Relaxed structures: V7Co

In V7Co, one V atom in 28 (next to 8 V) was replaced by Ti, Zr or Mo. All runs used one cell of 32 atoms, in which the atoms and the lattice relaxed.

Ti substituting for V (next to 8 V) in V7Co (Im-3m), 1 in 28, relaxed in r2SCAN:
{"group": "I4/mmm", "cell": {"a": 8.339, "c": 11.77}, "sites": [["Co", "4c", 0, 0.5, 0], ["Co", "4e", 0, 0, 0.2505], ["Ti", "2a", 0, 0, 0], ["V", "2b", 0, 0, 0.5], ["V", "4d", 0, 0.5, 0.25], ["V", "8f", 0.25, 0.25, 0.25], ["V", "8h", 0.2487, 0.2487, 0], ["V", "16n", 0, 0.2488, 0.3755], ["V", "16n", 0, 0.2542, 0.1271]]}

Ti substituting for V (next to 8 V) in V7Co (Im-3m), 1 in 28, relaxed in PBEsol:
{"group": "I4/mmm", "cell": {"a": 8.275, "c": 11.692}, "sites": [["Co", "4c", 0, 0.5, 0], ["Co", "4e", 0, 0, 0.2506], ["Ti", "2a", 0, 0, 0], ["V", "2b", 0, 0, 0.5], ["V", "4d", 0, 0.5, 0.25], ["V", "8f", 0.25, 0.25, 0.25], ["V", "8h", 0.2492, 0.2492, 0], ["V", "16n", 0, 0.2489, 0.3755], ["V", "16n", 0, 0.2538, 0.127]]}

Ti substituting for V (next to 8 V) in V7Co (Im-3m), 1 in 28, relaxed in r2SCAN+rVV10:
{"group": "I4/mmm", "cell": {"a": 8.315, "c": 11.74}, "sites": [["Co", "4c", 0, 0.5, 0], ["Co", "4e", 0, 0, 0.2504], ["Ti", "2a", 0, 0, 0], ["V", "2b", 0, 0, 0.5], ["V", "4d", 0, 0.5, 0.25], ["V", "8f", 0.25, 0.25, 0.25], ["V", "8h", 0.2485, 0.2485, 0], ["V", "16n", 0, 0.2487, 0.3755], ["V", "16n", 0, 0.2541, 0.1271]]}

Zr substituting for V (next to 8 V) in V7Co (Im-3m), 1 in 28, relaxed in r2SCAN:
{"group": "I4/mmm", "cell": {"a": 8.367, "c": 11.825}, "sites": [["Co", "4c", 0, 0.5, 0], ["Co", "4e", 0, 0, 0.2545], ["V", "2b", 0, 0, 0.5], ["V", "4d", 0, 0.5, 0.25], ["V", "8f", 0.25, 0.25, 0.25], ["V", "8h", 0.2485, 0.2485, 0.5], ["V", "16n", 0, 0.2478, 0.3758], ["V", "16n", 0, 0.2579, 0.1292], ["Zr", "2a", 0, 0, 0]]}

Zr substituting for V (next to 8 V) in V7Co (Im-3m), 1 in 28, relaxed in PBEsol:
{"group": "I4/mmm", "cell": {"a": 8.304, "c": 11.746}, "sites": [["Co", "4c", 0, 0.5, 0], ["Co", "4e", 0, 0, 0.2543], ["V", "2b", 0, 0, 0.5], ["V", "4d", 0, 0.5, 0.25], ["V", "8f", 0.25, 0.25, 0.25], ["V", "8h", 0.248, 0.248, 0.5], ["V", "16n", 0, 0.2481, 0.3757], ["V", "16n", 0, 0.2573, 0.129], ["Zr", "2a", 0, 0, 0]]}

Zr substituting for V (next to 8 V) in V7Co (Im-3m), 1 in 28, relaxed in r2SCAN+rVV10:
{"group": "I4/mmm", "cell": {"a": 8.343, "c": 11.794}, "sites": [["Co", "4c", 0, 0.5, 0], ["Co", "4e", 0, 0, 0.2544], ["V", "2b", 0, 0, 0.5], ["V", "4d", 0, 0.5, 0.25], ["V", "8f", 0.25, 0.25, 0.25], ["V", "8h", 0.2485, 0.2485, 0.5], ["V", "16n", 0, 0.2478, 0.3758], ["V", "16n", 0, 0.2576, 0.1292], ["Zr", "2a", 0, 0, 0]]}

Mo substituting for V (next to 8 V) in V7Co (Im-3m), 1 in 28, relaxed in r2SCAN:
{"group": "I4/mmm", "cell": {"a": 8.33, "c": 11.766}, "sites": [["Co", "4c", 0, 0.5, 0], ["Co", "4e", 0, 0, 0.2514], ["Mo", "2a", 0, 0, 0], ["V", "2b", 0, 0, 0.5], ["V", "4d", 0, 0.5, 0.25], ["V", "8f", 0.25, 0.25, 0.25], ["V", "8h", 0.2474, 0.2474, 0.5], ["V", "16n", 0, 0.25, 0.3749], ["V", "16n", 0, 0.2513, 0.1254]]}

Mo substituting for V (next to 8 V) in V7Co (Im-3m), 1 in 28, relaxed in PBEsol:
{"group": "I4/mmm", "cell": {"a": 8.272, "c": 11.684}, "sites": [["Co", "4c", 0, 0.5, 0], ["Co", "4e", 0, 0, 0.2514], ["Mo", "2a", 0, 0, 0], ["V", "2b", 0, 0, 0.5], ["V", "4d", 0, 0.5, 0.25], ["V", "8f", 0.25, 0.25, 0.25], ["V", "8h", 0.2477, 0.2477, 0.5], ["V", "16n", 0, 0.25, 0.3749], ["V", "16n", 0, 0.2515, 0.1255]]}

Mo substituting for V (next to 8 V) in V7Co (Im-3m), 1 in 28, relaxed in r2SCAN+rVV10:
{"group": "I4/mmm", "cell": {"a": 8.308, "c": 11.733}, "sites": [["Co", "4c", 0, 0.5, 0], ["Co", "4e", 0, 0, 0.2515], ["Mo", "2a", 0, 0, 0], ["V", "2b", 0, 0, 0.5], ["V", "4d", 0, 0.5, 0.25], ["V", "8f", 0.25, 0.25, 0.25], ["V", "8h", 0.2474, 0.2474, 0.5], ["V", "16n", 0, 0.25, 0.3749], ["V", "16n", 0, 0.2513, 0.1255]]}
